Relaxed structures: CsMnCl3

One point defect at a time was put into CsMnCl3: Cl vacancy; Mn vacancy; Cs vacancy. The perfect cell has 40 atoms. Its lattice was held, and the atoms relaxed.

A neutral Cl vacancy in CsMnCl3 (Pm-3m), 40-atom cell, spin-polarized, relaxed in PBEsol:
{"group": "P4mm", "cell": {"a": 10.012, "c": 10.012}, "sites": [["Cl", "1a", 0, 0, 0.5], ["Cl", "1b", 0.5, 0.5, 0.5], ["Cl", "1b", 0.5, 0.5, 0], ["Cl", "2c", 0, 0.5, 0.5], ["Cl", "2c", 0, 0.5, 0], ["Cl", "4e", 0, 0.2439, 0.7617], ["Cl", "4e", 0, 0.2439, 0.2383], ["Cl", "4f", 0.2489, 0.5, 0.2516], ["Cl", "4f", 0.2489, 0.5, 0.7484], ["Cs", "4d", 0.2502, 0.2502, 0.5], ["Cs", "4d", 0.2554, 0.2554, 0], ["Mn", "1a", 0, 0, 0.2649], ["Mn", "1a", 0, 0, 0.7351], ["Mn", "1b", 0.5, 0.5, 0.2513], ["Mn", "1b", 0.5, 0.5, 0.7486], ["Mn", "2c", 0, 0.5, 0.2487], ["Mn", "2c", 0, 0.5, 0.7512]]}

A neutral Mn vacancy in CsMnCl3 (Pm-3m), 40-atom cell, spin-polarized, relaxed in PBEsol:
{"group": "Pm-3m", "cell": {"a": 10.012}, "sites": [["Cl", "6e", 0, 0, 0.2505], ["Cl", "6f", 0.2253, 0.5, 0.5], ["Cl", "12h", 0, 0.2493, 0.5], ["Cs", "8g", 0.2524, 0.2524, 0.2524], ["Mn", "1a", 0, 0, 0], ["Mn", "3c", 0, 0.5, 0.5], ["Mn", "3d", 0, 0, 0.5]]}

A neutral Cs vacancy in CsMnCl3 (Pm-3m), 40-atom cell, spin-polarized, relaxed in PBEsol:
{"group": "Pm-3m", "cell": {"a": 10.012}, "sites": [["Cl", "12i", 0, 0.2526, 0.2526], ["Cl", "12j", 0.2495, 0.2495, 0.5], ["Cs", "1b", 0.5, 0.5, 0.5], ["Cs", "3c", 0, 0.5, 0.5], ["Cs", "3d", 0, 0, 0.5], ["Mn", "8g", 0.247, 0.247, 0.247]]}
